Relaxed point defects in HgZn3Te4 (Pm)

Each is one defect in a periodic cell, named by the atoms that it adds and removes. Nearby atoms may have rearranged, and its site needn't be the most stable one. Unless it was free, the lattice is the bulk crystal's, which may come from another functional.

One Te vacancy (Hg6Te23Zn18, charge +2), relaxed in r2SCAN+rVV10:
47
Lattice="-7.5688 0 -7.1944 7.5721 0 -7.1979 0 -13.0622 0" pbc="T T T"
Te 0.024 -4.34 -11.583
Te 0.019 -13.052 -11.505
Te 0.014 -8.697 -11.501
Zn -1.298 -10.878 -10.829
Zn 2.581 -8.668 -10.805
Zn -1.285 -6.484 -10.796
Zn 2.559 -4.351 -10.813
Zn -1.283 -2.197 -10.791
Zn 2.584 -0.03 -10.803
Te -4.882 -13.06 -8.167
Te -1.373 -10.879 -8.189
Te -4.898 -8.749 -8.169
Te 2.668 -8.68 -8.16
Te 6.109 -6.567 -8.215
Te -1.392 -6.489 -8.176
Te 2.637 -4.368 -8.162
Te -1.386 -2.209 -8.17
Te 6.11 -2.142 -8.223
Te 2.68 -0.051 -8.158
Te -4.965 -4.377 -8.144
Zn -3.78 -10.899 -7.154
Hg 0.01 -8.657 -7.189
Zn -3.803 -6.537 -7.197
Hg 7.54 -4.351 -7.192
Zn -3.802 -2.223 -7.2
Hg 0.019 -0.032 -7.198
Zn 3.739 -6.508 -7.112
Hg 0.053 -4.352 -7.111
Zn 3.744 -2.237 -7.113
Zn 3.266 -10.893 -7.034
Hg -7.327 -8.298 -7.004
Hg -7.321 -0.417 -7.004
Te -3.801 -6.52 -4.557
Te -3.802 -2.183 -4.559
Te -3.819 -10.881 -4.507
Te 3.769 -10.88 -4.512
Te 3.791 -6.519 -4.507
Te 3.794 -2.182 -4.506
Te 0.034 -8.663 -4.35
Te 0.04 -0.032 -4.356
Te 0.032 -4.345 -4.334
Zn -1.251 -10.881 -4.197
Zn -1.321 -6.495 -3.653
Zn -1.322 -2.191 -3.662
Zn 2.582 -8.684 -3.612
Zn 2.576 -4.35 -3.584
Zn 2.584 -0.013 -3.611

One Te vacancy (Hg6Te23Zn18, charge -2), relaxed in r2SCAN+rVV10:
47
Lattice="-7.5688 0 -7.1944 7.5721 0 -7.1979 0 -13.0622 0" pbc="T T T"
Hg -0.013 -12.652 -14.284
Te -0.059 -8.713 -11.756
Te -0.024 -13.055 -11.451
Te -0.004 -4.361 -11.528
Zn 2.524 -13.038 -10.751
Zn -1.341 -10.803 -10.763
Zn 2.401 -8.673 -10.837
Zn -1.302 -6.606 -10.817
Zn 2.571 -4.347 -10.794
Zn -1.317 -2.179 -10.749
Zn 4.499 -10.706 -8.497
Te 2.674 -8.717 -8.181
Te -1.381 -6.588 -8.151
Te 2.825 -12.893 -8.112
Te -1.409 -10.863 -8.129
Te -5.179 -8.711 -8.099
Te -4.912 -4.359 -8.12
Te 2.682 -4.323 -8.118
Te -1.284 -2.09 -8.092
Te 6.306 -2.041 -8.078
Te -4.928 -0.028 -8.144
Te 6.316 -6.849 -8.049
Hg 7.073 -9.99 -7.565
Zn -3.887 -10.827 -7.273
Zn -3.836 -6.618 -7.201
Zn 3.863 -6.542 -7.233
Hg 7.532 -4.462 -7.183
Zn -3.746 -2.167 -7.162
Zn 3.84 -2.107 -7.203
Hg 0 -4.384 -7.119
Hg 0.174 -12.901 -7.01
Hg 0.075 -8.767 -7.031
Te 3.821 -10.848 -4.668
Te -3.927 -10.855 -4.637
Te -3.789 -6.531 -4.526
Te 3.74 -6.535 -4.54
Te -3.771 -2.147 -4.496
Te 3.749 -2.136 -4.518
Te -0.015 -4.338 -4.286
Te -0.05 -12.886 -4.189
Te -0.013 -8.737 -4.246
Zn 2.605 -12.916 -3.595
Zn 2.571 -4.347 -3.593
Zn 2.637 -8.792 -3.526
Zn -1.315 -6.541 -3.463
Zn -1.257 -2.097 -3.536
Zn -1.561 -10.738 -3.278

One Te vacancy (Hg6Te23Zn18, charge -1, atomic moments summing to 0.6 μB), relaxed in r2SCAN+rVV10:
47
Lattice="-7.5688 0 -7.1944 7.5721 0 -7.1979 0 -13.0622 0" pbc="T T T"
Hg 0.006 -4.447 -14.352
Hg -0.031 -12.672 -14.341
Te -0.058 -8.733 -11.804
Te -0.033 -13.012 -11.509
Te -0.003 -4.364 -11.522
Zn 2.398 -8.649 -10.852
Zn -1.308 -6.613 -10.854
Zn -1.356 -10.784 -10.783
Zn 2.569 -4.349 -10.791
Zn -1.303 -2.159 -10.792
Zn 2.509 -0.003 -10.762
Zn 4.423 -10.741 -8.401
Te 2.67 -8.696 -8.199
Te -1.375 -6.601 -8.175
Te -4.924 -13.047 -8.106
Te 2.798 -12.926 -8.126
Te -1.389 -10.857 -8.142
Te -5.188 -8.753 -8.059
Te -4.899 -4.364 -8.129
Te 2.675 -4.322 -8.117
Te -1.285 -2.082 -8.119
Te 6.297 -2.057 -8.09
Te 6.305 -6.816 -8.049
Hg 6.974 -9.897 -7.625
Zn -3.823 -10.816 -7.214
Zn -3.83 -6.623 -7.201
Zn 3.851 -6.529 -7.206
Zn -3.746 -2.173 -7.167
Zn 3.84 -2.119 -7.191
Hg -0.006 -4.385 -7.133
Hg 0.141 -12.912 -6.998
Hg 0.068 -8.759 -7.014
Te 3.818 -10.852 -4.685
Te -3.864 -10.857 -4.519
Te -3.788 -6.527 -4.531
Te 3.728 -6.545 -4.524
Te -3.783 -2.154 -4.509
Te 3.752 -2.133 -4.514
Te -0.021 -4.341 -4.3
Te -0.018 -12.917 -4.171
Te 0.008 -8.728 -4.222
Zn 2.638 -12.915 -3.57
Zn 2.566 -4.345 -3.599
Zn 2.657 -8.812 -3.497
Zn -1.326 -6.53 -3.462
Zn -1.283 -2.118 -3.542
Zn -1.46 -10.769 -3.306

One Te vacancy (Hg6Te23Zn18, charge -3, atomic moments summing to 0.6 μB), loosely relaxed in r2SCAN+rVV10:
47
Lattice="-7.5688 0 -7.1944 7.5721 0 -7.1979 0 -13.0622 0" pbc="T T T"
Te -0.013 -13.051 -11.635
Te 0.008 -8.705 -11.503
Te 0.002 -4.351 -11.522
Zn 2.465 -13.044 -10.76
Zn -1.302 -6.566 -10.757
Zn 2.576 -4.354 -10.793
Zn -1.278 -2.111 -10.796
Zn -1.313 -10.908 -10.721
Zn 2.532 -8.722 -10.747
Zn 4.866 -10.829 -8.472
Te 2.854 -12.899 -8.138
Te -1.424 -10.891 -8.098
Te 2.842 -8.861 -8.118
Te -5.201 -8.711 -8.073
Te 6.293 -6.685 -8.08
Te -1.358 -6.597 -8.103
Te -4.882 -4.37 -8.105
Te 2.653 -4.364 -8.118
Te -1.337 -2.087 -8.137
Te 6.289 -2.004 -8.085
Te -5.095 -0.033 -8.12
Hg 7.165 -12.25 -7.489
Zn -3.937 -10.881 -7.311
Zn -3.826 -6.652 -7.193
Zn 3.829 -6.581 -7.215
Hg 7.541 -4.338 -7.188
Zn -3.79 -2.118 -7.175
Zn 3.812 -2.128 -7.247
Hg 0.219 -12.955 -7.09
Hg 6.895 -9.47 -7.126
Hg 0.198 -8.801 -7.085
Hg -0.029 -4.335 -7.119
Te -3.948 -10.894 -4.687
Te 3.829 -10.877 -4.606
Te 3.749 -6.563 -4.51
Te -3.777 -6.547 -4.511
Te -3.782 -2.156 -4.505
Te 3.764 -2.153 -4.54
Te -0.012 -12.987 -4.283
Te -0.026 -8.814 -4.265
Te -0.001 -4.365 -4.284
Zn 2.588 -4.349 -3.578
Zn 2.622 -12.957 -3.55
Zn 2.598 -8.832 -3.495
Zn -1.283 -6.596 -3.515
Zn -1.283 -2.141 -3.517
Zn -1.562 -10.918 -3.419

One Hg vacancy (Hg5Te24Zn18, charge -2), loosely relaxed in r2SCAN+rVV10:
47
Lattice="-7.5688 0 -7.1944 7.5721 0 -7.1979 0 -13.0622 0" pbc="T T T"
Te 0.036 -13.049 -11.845
Te 0.025 -8.719 -11.573
Te 0.024 -4.325 -11.571
Zn -1.221 -2.047 -10.85
Zn 2.447 -13.059 -10.82
Zn -1.221 -10.992 -10.842
Zn 2.576 -8.726 -10.814
Zn -1.252 -6.524 -10.823
Zn 2.578 -4.316 -10.82
Te -1.427 -10.912 -8.199
Te -1.37 -6.527 -8.17
Te 6.211 -6.527 -8.158
Te 2.645 -4.345 -8.15
Te -1.424 -2.14 -8.207
Te 2.629 -0.01 -8.167
Te 6.318 -11.198 -8.069
Te -4.951 -8.728 -8.13
Te 2.647 -8.741 -8.143
Te -4.954 -4.349 -8.128
Te 6.315 -1.859 -8.07
Te -5.226 -0.009 -8.078
Zn -3.874 -11.016 -7.239
Zn 3.886 -10.914 -7.241
Hg 7.471 -8.871 -7.232
Zn -3.815 -6.538 -7.203
Zn 3.773 -6.54 -7.214
Hg 7.477 -4.18 -7.229
Zn 3.884 -2.174 -7.248
Zn -3.869 -2.066 -7.241
Hg 0.03 -13.056 -7.129
Hg 0 -8.758 -7.14
Hg 0.002 -4.288 -7.144
Te 3.799 -10.896 -4.55
Te 3.799 -2.158 -4.554
Te -3.769 -2.147 -4.55
Te -3.777 -10.902 -4.546
Te -3.779 -6.524 -4.537
Te 3.787 -6.525 -4.541
Te 0.03 -13.05 -4.356
Te 0.011 -8.731 -4.33
Te 0.011 -4.314 -4.331
Zn 2.587 -8.729 -3.59
Zn -1.274 -6.524 -3.601
Zn 2.586 -4.32 -3.59
Zn 2.596 -13.06 -3.488
Zn -1.322 -10.898 -3.46
Zn -1.315 -2.142 -3.463

One Zn vacancy (Hg6Te24Zn17, charge -2), relaxed in r2SCAN+rVV10:
47
Lattice="-7.5688 0 -7.1944 7.5721 0 -7.1979 0 -13.0622 0" pbc="T T T"
Hg -0.017 -4.344 -14.364
Te 0.017 -13.051 -11.542
Te 0.02 -8.71 -11.546
Te 0.045 -4.352 -11.55
Zn 2.603 -8.802 -10.851
Zn 2.601 -12.965 -10.846
Zn -1.315 -10.88 -10.755
Zn -1.29 -6.533 -10.81
Zn 2.622 -4.353 -10.829
Zn -1.288 -2.171 -10.81
Te 6.129 -10.882 -8.419
Te 2.619 -13.055 -8.163
Te 2.618 -8.75 -8.169
Te -4.98 -8.727 -8.154
Te -1.388 -6.566 -8.176
Te 6.209 -6.555 -8.189
Te 2.628 -4.375 -8.163
Te -1.388 -2.129 -8.175
Te 6.202 -2.14 -8.185
Te -4.972 -0.011 -8.153
Te -1.401 -10.876 -8.141
Te -4.938 -4.371 -8.149
Zn 3.87 -10.903 -7.172
Zn -3.82 -6.575 -7.195
Zn 3.78 -6.579 -7.239
Hg -0.021 -4.345 -7.167
Zn -3.819 -2.17 -7.192
Zn 3.773 -2.174 -7.234
Hg 7.506 -12.88 -7.146
Zn -3.845 -10.897 -7.127
Hg 7.495 -8.876 -7.149
Hg 0.041 -13.033 -6.999
Hg 0.047 -8.712 -7.003
Te 3.791 -6.526 -4.566
Te 3.793 -2.175 -4.562
Te -3.681 -10.886 -4.531
Te 3.769 -10.883 -4.522
Te -3.761 -6.552 -4.54
Te -3.765 -2.153 -4.537
Te 0.024 -4.342 -4.36
Te -0.041 -12.924 -4.267
Te -0.035 -8.826 -4.27
Zn -1.206 -6.593 -3.653
Zn 2.491 -8.676 -3.638
Zn 2.579 -4.351 -3.618
Zn -1.211 -2.099 -3.649
Zn 2.487 -0.023 -3.636

One interstitial Te atom (Hg6Te25Zn18, charge -2), loosely relaxed in r2SCAN+rVV10:
49
Lattice="-7.5688 0 -7.1944 7.5721 0 -7.1979 0 -13.0622 0" pbc="T T T"
Te -0.048 -13.03 -11.508
Te -0.1 -8.725 -11.498
Te -0.021 -4.348 -11.46
Zn 2.546 -0.182 -11.014
Zn 2.437 -8.747 -10.862
Zn -1.381 -6.525 -10.757
Zn 2.565 -4.408 -10.798
Zn -1.328 -2.139 -10.809
Zn -1.397 -10.89 -10.609
Te 3.653 -8.365 -8.62
Te 3.528 -0.398 -8.649
Te -4.682 -4.421 -8.275
Te -1.279 -6.67 -8.154
Te -1.237 -2.043 -8.181
Te -5.111 -0.179 -8.195
Te 1.655 -11.301 -8.131
Te 6.16 -10.89 -8.06
Te -1.833 -10.618 -8.093
Te -5.124 -8.657 -8.09
Te 2.487 -4.399 -8.145
Te 6.247 -2.415 -8.086
Te 6.384 -6.233 -8.045
Zn -4.184 -10.99 -7.263
Hg 0.65 -8.758 -7.296
Zn -3.669 -2.212 -7.345
Zn -3.692 -6.623 -7.233
Hg 7.399 -8.628 -7.122
Zn 3.897 -6.305 -7.147
Hg -0.176 -4.382 -7.107
Zn 3.754 -2.423 -7.133
Hg 7.402 -0.08 -7.118
Hg -0.384 -12.746 -6.96
Zn 3.78 -10.44 -7.009
Hg -7.095 -4.255 -7.001
Te -3.781 -2.339 -4.73
Te -3.942 -10.938 -4.628
Te -3.834 -6.535 -4.625
Te 3.7 -6.558 -4.533
Te 3.718 -2.153 -4.533
Te 3.696 -10.824 -4.441
Te -0.152 -8.68 -4.354
Te -0.059 -4.368 -4.324
Te -0.164 -13.038 -4.219
Zn 2.496 -4.357 -3.674
Zn 2.427 -13.034 -3.648
Zn -1.491 -10.785 -3.522
Zn 2.343 -8.699 -3.519
Zn -1.409 -6.574 -3.459
Zn -1.394 -2.211 -3.527

One interstitial Te atom (Hg6Te25Zn18, charge -1, atomic moments summing to 0.6 μB), loosely relaxed in r2SCAN+rVV10:
49
Lattice="-7.5688 0 -7.1944 7.5721 0 -7.1979 0 -13.0622 0" pbc="T T T"
Hg -0.115 -8.712 -14.242
Te -0.013 -13.022 -11.603
Te 0.019 -8.699 -11.458
Te 0.011 -4.356 -11.458
Zn 2.565 -0.165 -11.099
Zn -1.29 -2.118 -10.869
Zn 2.6 -8.666 -10.753
Zn 2.592 -4.339 -10.803
Zn -1.318 -10.872 -10.718
Zn -1.306 -6.533 -10.707
Te 3.679 -0.361 -8.776
Te -1.811 -10.924 -8.169
Te 2.766 -8.177 -8.182
Te 6.282 -6.433 -8.165
Te -4.802 -4.427 -8.249
Te 2.535 -4.243 -8.155
Te -1.328 -2.191 -8.239
Te -5.105 -0.037 -8.155
Te 1.65 -11.534 -8.15
Te 6.05 -10.821 -8.086
Te -5.091 -8.592 -8.106
Te -1.301 -6.763 -8.107
Te 6.263 -2.458 -8.109
Zn -3.781 -2.195 -7.404
Zn -4.155 -10.841 -7.188
Zn -3.702 -6.563 -7.186
Hg -0.103 -4.481 -7.172
Hg 7.36 -0.073 -7.233
Hg 0.195 -9.105 -7.108
Zn 3.933 -6.166 -7.141
Zn 3.784 -2.276 -7.11
Zn 3.678 -10.363 -7.044
Hg -7.259 -4.45 -7.009
Hg -0.304 0.001 -6.938
Te -3.744 -2.317 -4.788
Te -3.881 -10.859 -4.57
Te -3.774 -6.501 -4.555
Te 3.747 -10.792 -4.472
Te 3.806 -6.491 -4.526
Te 3.735 -2.101 -4.516
Te 0.015 -4.307 -4.383
Te -0.039 -8.676 -4.306
Te -0.108 -13.03 -4.195
Zn 2.551 -4.34 -3.665
Zn 2.487 -12.97 -3.606
Zn -1.293 -6.473 -3.601
Zn -1.415 -10.8 -3.54
Zn 2.501 -8.643 -3.545
Zn -1.383 -2.197 -3.546

One interstitial Hg atom (Hg7Te24Zn18, charge +2), relaxed in r2SCAN+rVV10:
49
Lattice="-7.5688 0 -7.1944 7.5721 0 -7.1979 0 -13.0622 0" pbc="T T T"
Hg 0.241 -8.34 -14.148
Hg 0.243 -4.698 -14.145
Te -0.019 -13.053 -11.547
Te 0.014 -8.693 -11.453
Te 0.009 -4.358 -11.449
Zn -1.347 -10.883 -10.859
Zn -1.355 -2.168 -10.878
Zn 2.599 -8.703 -10.825
Zn 2.594 -4.363 -10.821
Zn 2.546 -0.005 -10.794
Zn -1.327 -6.529 -10.744
Te -1.391 -10.817 -8.216
Te -4.901 -8.742 -8.17
Te 2.616 -8.665 -8.188
Te 6.152 -6.522 -8.236
Te 2.601 -4.46 -8.187
Te -4.89 -4.38 -8.173
Te 6.264 -2.479 -8.157
Te -1.388 -2.221 -8.229
Te -4.792 -0.028 -8.242
Te 6.263 -10.582 -8.15
Te -1.393 -6.526 -8.143
Te 2.344 -0.04 -8.131
Hg 5.146 -0.005 -7.998
Zn -3.774 -10.888 -7.162
Zn 3.656 -10.788 -7.192
Zn -3.791 -6.564 -7.188
Zn 3.671 -2.344 -7.212
Zn -3.771 -2.236 -7.167
Hg -7.215 -12.977 -7.067
Hg 0.039 -8.67 -7.139
Zn 3.783 -6.56 -7.138
Hg 0.027 -4.368 -7.138
Hg -0.441 -13.05 -6.938
Te 3.748 -10.871 -4.576
Te -3.79 -6.533 -4.559
Te 3.742 -2.196 -4.591
Te -3.797 -10.903 -4.52
Te 3.784 -6.533 -4.522
Te -3.803 -2.171 -4.529
Te 0.027 -8.694 -4.372
Te 0.025 -4.347 -4.372
Te -0.026 -13.057 -4.236
Zn -1.283 -6.52 -3.695
Zn 2.569 -0.002 -3.705
Zn -1.306 -10.82 -3.609
Zn 2.55 -8.691 -3.62
Zn 2.55 -4.369 -3.622
Zn -1.32 -2.229 -3.606

One interstitial Hg atom (Hg7Te24Zn18, charge +1, atomic moments summing to 0.6 μB), relaxed in r2SCAN+rVV10:
49
Lattice="-7.5688 0 -7.1944 7.5721 0 -7.1979 0 -13.0622 0" pbc="T T T"
Hg 0.017 -13.053 -14.314
Hg 0.113 -8.514 -14.199
Hg 0.111 -4.533 -14.204
Te -0.008 -13.055 -11.524
Te 0.027 -8.69 -11.45
Te 0.025 -4.364 -11.452
Zn -1.295 -10.88 -10.784
Zn -1.294 -2.173 -10.786
Zn 2.514 -0.003 -10.792
Zn 2.584 -8.683 -10.743
Zn -1.314 -6.527 -10.744
Zn 2.58 -4.384 -10.742
Hg 5.061 0 -9.553
Te -1.419 -10.831 -8.16
Te 6.145 -6.532 -8.174
Te -1.416 -2.22 -8.161
Te 6.228 -10.743 -8.073
Te -4.937 -8.707 -8.131
Te 2.647 -8.725 -8.107
Te -1.386 -6.522 -8.126
Te -4.93 -4.404 -8.13
Te 2.647 -4.374 -8.105
Te 6.233 -2.312 -8.07
Te -4.948 -0.024 -8.118
Te 2.481 -0.021 -8.031
Zn -3.834 -10.898 -7.198
Zn -3.832 -2.217 -7.199
Hg -0.207 -13.054 -7.089
Zn 3.751 -10.901 -7.126
Hg 0.039 -8.684 -7.129
Zn -3.787 -6.56 -7.143
Zn 3.754 -6.551 -7.13
Hg 0.042 -4.355 -7.12
Zn 3.754 -2.2 -7.125
Te -3.818 -2.223 -4.551
Te 3.789 -10.879 -4.494
Te -3.811 -10.846 -4.548
Te -3.782 -6.534 -4.506
Te 3.788 -6.533 -4.503
Te 3.789 -2.185 -4.494
Te 0.072 -13.057 -4.332
Te 0.049 -8.674 -4.337
Te 0.051 -4.372 -4.332
Zn -1.262 -10.808 -3.605
Zn 2.585 -8.699 -3.579
Zn -1.287 -6.526 -3.607
Zn 2.589 -4.364 -3.575
Zn -1.274 -2.245 -3.604
Zn 2.628 0 -3.559

One interstitial Zn atom (Hg6Te24Zn19, charge +2), relaxed in r2SCAN+rVV10:
49
Lattice="-7.5688 0 -7.1944 7.5721 0 -7.1979 0 -13.0622 0" pbc="T T T"
Te 0.01 -13.053 -11.563
Te 0.019 -8.696 -11.521
Te 0.021 -4.352 -11.523
Zn -1.323 -10.883 -10.901
Zn 2.597 -8.704 -10.861
Zn 2.598 -4.357 -10.862
Zn -1.318 -2.165 -10.902
Zn 2.579 0 -10.866
Zn -1.315 -6.523 -10.812
Te -1.379 -10.827 -8.26
Te 6.123 -6.539 -8.258
Te -1.371 -2.237 -8.261
Te 6.229 -10.77 -8.18
Te -4.914 -8.732 -8.211
Te 2.617 -8.682 -8.218
Te -1.382 -6.527 -8.197
Te -4.906 -4.368 -8.206
Te 2.617 -4.414 -8.218
Te 6.241 -2.302 -8.181
Te -4.847 -0.019 -8.245
Te 2.492 -0.029 -8.173
Zn 5.096 -0.007 -8.215
Zn -3.781 -10.889 -7.231
Zn 3.688 -10.803 -7.212
Hg 0.035 -8.678 -7.154
Zn -3.786 -6.554 -7.235
Zn 3.743 -6.548 -7.18
Zn 3.711 -2.309 -7.203
Zn -3.774 -2.209 -7.234
Hg -7.325 -13.059 -7.107
Hg 0.04 -4.381 -7.144
Hg -7.376 -8.399 -7.034
Hg -7.377 -4.677 -7.037
Hg -0.405 0.001 -7.021
Te -3.79 -10.891 -4.585
Te 3.76 -10.875 -4.595
Te -3.797 -6.533 -4.599
Te 3.776 -6.53 -4.562
Te -3.79 -2.171 -4.588
Te 3.763 -2.189 -4.589
Te 0.014 -8.704 -4.38
Te 0.008 -4.342 -4.373
Te 0.008 -13.05 -4.319
Zn 2.585 -13.061 -3.701
Zn -1.311 -10.853 -3.657
Zn 2.548 -8.694 -3.659
Zn -1.302 -6.528 -3.709
Zn 2.545 -4.366 -3.655
Zn -1.314 -2.185 -3.655

Te in place of one Hg atom (Hg5Te25Zn18, charge +2), relaxed in r2SCAN+rVV10:
48
Lattice="-7.5688 0 -7.1944 7.5721 0 -7.1979 0 -13.0622 0" pbc="T T T"
Hg 0.105 -8.57 -14.271
Hg 0.096 -4.477 -14.279
Te 0.022 -8.706 -11.518
Te 0.022 -4.352 -11.523
Te -0.003 -13.061 -11.338
Zn -1.355 -10.82 -10.796
Zn 2.577 -8.691 -10.79
Zn -1.298 -6.529 -10.806
Zn 2.576 -4.369 -10.794
Zn -1.355 -2.239 -10.791
Zn 2.644 0.001 -10.809
Te -1.409 -10.882 -8.174
Te 6.144 -10.773 -8.213
Te -4.925 -8.701 -8.159
Te -1.383 -6.532 -8.181
Te 6.151 -6.534 -8.205
Te -4.926 -4.378 -8.159
Te 2.636 -4.381 -8.151
Te 6.137 -2.294 -8.248
Te -1.395 -2.191 -8.172
Te -4.815 -0.005 -8.211
Te 2.64 -0.014 -8.165
Te 2.631 -8.706 -8.146
Hg 0.007 -13.06 -7.195
Zn 3.68 -10.895 -7.168
Zn -3.797 -10.827 -7.152
Zn -3.785 -6.54 -7.172
Zn 3.759 -6.544 -7.156
Zn -3.793 -2.249 -7.166
Zn 3.684 -2.193 -7.171
Te 7.505 -0.014 -7.195
Hg 0.011 -8.696 -7.143
Hg 0.019 -4.372 -7.136
Te -3.788 -10.87 -4.527
Te 3.757 -10.872 -4.547
Te -3.803 -6.53 -4.543
Te 3.784 -6.533 -4.529
Te -3.792 -2.19 -4.537
Te 3.76 -2.189 -4.548
Te 0.033 -13.054 -4.383
Te 0.013 -8.701 -4.35
Te 0.024 -4.361 -4.347
Zn -1.278 -10.888 -3.701
Zn -1.315 -6.529 -3.65
Zn -1.276 -2.167 -3.745
Zn 2.58 0 -3.687
Zn 2.555 -8.692 -3.61
Zn 2.568 -4.368 -3.607

Te in place of one Hg atom (Hg5Te25Zn18, charge +1, atomic moments summing to 0.6 μB), relaxed in r2SCAN+rVV10:
48
Lattice="-7.5688 0 -7.1944 7.5721 0 -7.1979 0 -13.0622 0" pbc="T T T"
Hg 0.112 -4.44 -14.286
Te 0.032 -8.71 -11.527
Te 0.026 -4.342 -11.525
Te 0.111 -13.056 -11.282
Zn 2.721 -13.058 -10.752
Zn -1.298 -10.862 -10.759
Zn 2.587 -8.699 -10.795
Zn -1.291 -6.529 -10.816
Zn 2.585 -4.362 -10.803
Zn -1.3 -2.185 -10.756
Te 6.127 -10.692 -8.31
Te 6.127 -2.369 -8.326
Te -4.904 -8.729 -8.168
Te -1.406 -6.528 -8.193
Te 6.168 -6.528 -8.18
Te -4.913 -4.371 -8.172
Te 2.596 -4.391 -8.16
Te -1.418 -10.882 -8.142
Te 2.6 -8.7 -8.149
Te -1.412 -2.176 -8.139
Te -5.026 -0.023 -8.147
Te 2.712 -0.017 -8.116
Hg 0.056 -13.053 -7.217
Zn -3.846 -10.942 -7.198
Zn 3.739 -10.854 -7.184
Zn -3.804 -6.547 -7.188
Zn 3.753 -6.543 -7.185
Zn -3.844 -2.17 -7.2
Zn 3.74 -2.246 -7.191
Hg -0.013 -8.685 -7.147
Hg -7.449 -8.6 -7.088
Hg -0.012 -4.37 -7.143
Te 6.959 -0.004 -6.99
Te -3.774 -10.87 -4.556
Te 3.797 -6.531 -4.552
Te -3.782 -2.19 -4.556
Te 3.811 -2.173 -4.55
Te 3.809 -10.887 -4.544
Te -3.779 -6.532 -4.545
Te 0.067 -13.058 -4.395
Te 0.049 -8.688 -4.361
Te 0.05 -4.368 -4.358
Zn -1.257 -10.887 -3.77
Zn -1.263 -2.167 -3.786
Zn 2.594 -8.705 -3.621
Zn -1.288 -6.529 -3.617
Zn 2.598 -4.352 -3.625
Zn 2.611 0.001 -3.589

Te in place of one Zn atom (Hg6Te25Zn17, charge +2), relaxed in r2SCAN+rVV10:
48
Lattice="-7.5688 0 -7.1944 7.5721 0 -7.1979 0 -13.0622 0" pbc="T T T"
Hg -0.092 -8.647 -14.289
Hg 0.014 -4.342 -14.3
Hg -0.081 -0.054 -14.294
Te 0.026 -8.693 -11.526
Te 0.039 -4.346 -11.534
Te 0.028 -0.003 -11.532
Zn -1.309 -10.882 -10.939
Zn 2.545 -8.624 -10.754
Zn -1.3 -6.505 -10.839
Zn 2.58 -4.351 -10.804
Zn -1.299 -2.185 -10.833
Zn 2.542 -0.082 -10.745
Te -5.066 -8.453 -8.284
Te -5.067 -0.265 -8.3
Te -1.233 -10.873 -8.249
Te -1.406 -6.492 -8.21
Te 6.159 -6.487 -8.185
Te -4.972 -4.367 -8.165
Te 2.618 -4.372 -8.171
Te -1.413 -2.201 -8.206
Te 6.158 -2.21 -8.188
Te 6.231 -10.884 -8.137
Te 2.628 -8.719 -8.126
Te 2.625 -0.028 -8.118
Te -3.866 -10.9 -7.195
Zn 3.782 -10.903 -7.231
Zn 3.754 -6.524 -7.209
Zn 3.753 -2.226 -7.202
Hg 0.042 -8.544 -7.1
Zn -3.759 -6.439 -7.14
Hg 0.037 -4.344 -7.138
Zn -3.77 -2.285 -7.146
Hg 0.026 -0.133 -7.111
Te 3.774 -10.878 -4.572
Te 3.8 -6.489 -4.579
Te 3.798 -2.207 -4.571
Te -3.772 -6.523 -4.529
Te -3.777 -2.178 -4.534
Te 0.026 -4.34 -4.359
Te 0.033 -8.676 -4.339
Te 0.024 -0.012 -4.35
Te -3.729 -10.886 -4.189
Zn 2.604 -8.66 -3.755
Zn 2.592 -0.027 -3.77
Zn -1.283 -6.497 -3.6
Zn 2.563 -4.349 -3.617
Zn -1.289 -2.187 -3.606
Zn -1.135 -10.878 -3.546

Te in place of one Zn atom (Hg6Te25Zn17, charge +1, atomic moments summing to 0.6 μB), relaxed in r2SCAN+rVV10:
48
Lattice="-7.5688 0 -7.1944 7.5721 0 -7.1979 0 -13.0622 0" pbc="T T T"
Hg 0.016 -4.329 -14.311
Te 0.002 -8.655 -11.586
Te 0.028 -4.326 -11.536
Te 0.033 0.001 -11.55
Zn -1.305 -10.865 -11.008
Zn -1.303 -6.496 -10.826
Zn 2.579 -4.294 -10.803
Zn -1.309 -2.168 -10.824
Zn 2.476 -8.512 -10.7
Zn 2.558 -0.007 -10.733
Te -1.131 -10.756 -8.35
Te -5.179 -0.382 -8.396
Te -4.877 -8.732 -8.173
Te -1.401 -6.467 -8.196
Te 6.173 -6.495 -8.174
Te -4.968 -4.472 -8.161
Te 2.621 -4.389 -8.165
Te 6.157 -2.211 -8.231
Te -1.428 -2.139 -8.198
Te 6.222 -10.825 -8.106
Te 2.608 -8.687 -8.086
Te 2.672 -0.044 -8.112
Hg 0.041 -13.058 -7.212
Zn 3.768 -10.888 -7.22
Hg -7.461 -8.612 -7.192
Zn -3.787 -6.581 -7.162
Zn 3.777 -6.531 -7.169
Hg 0.02 -4.292 -7.158
Zn -3.83 -2.329 -7.21
Zn 3.77 -2.251 -7.215
Hg 7.444 -0.024 -7.116
Te -3.537 -11.518 -7.002
Hg 0.036 -8.491 -7.014
Te 3.747 -10.858 -4.569
Te 3.788 -2.199 -4.586
Te -3.806 -2.128 -4.579
Te -3.786 -6.472 -4.532
Te 3.781 -6.498 -4.541
Te -0.044 -13.024 -4.422
Te 0.021 -4.322 -4.371
Te 0.012 -8.675 -4.27
Te -3.83 -10.761 -4.137
Zn 2.53 -0.01 -3.833
Zn -1.309 -2.163 -3.662
Zn 2.582 -8.654 -3.609
Zn -1.299 -6.471 -3.594
Zn 2.56 -4.343 -3.607
Zn -1.247 -10.871 -3.517
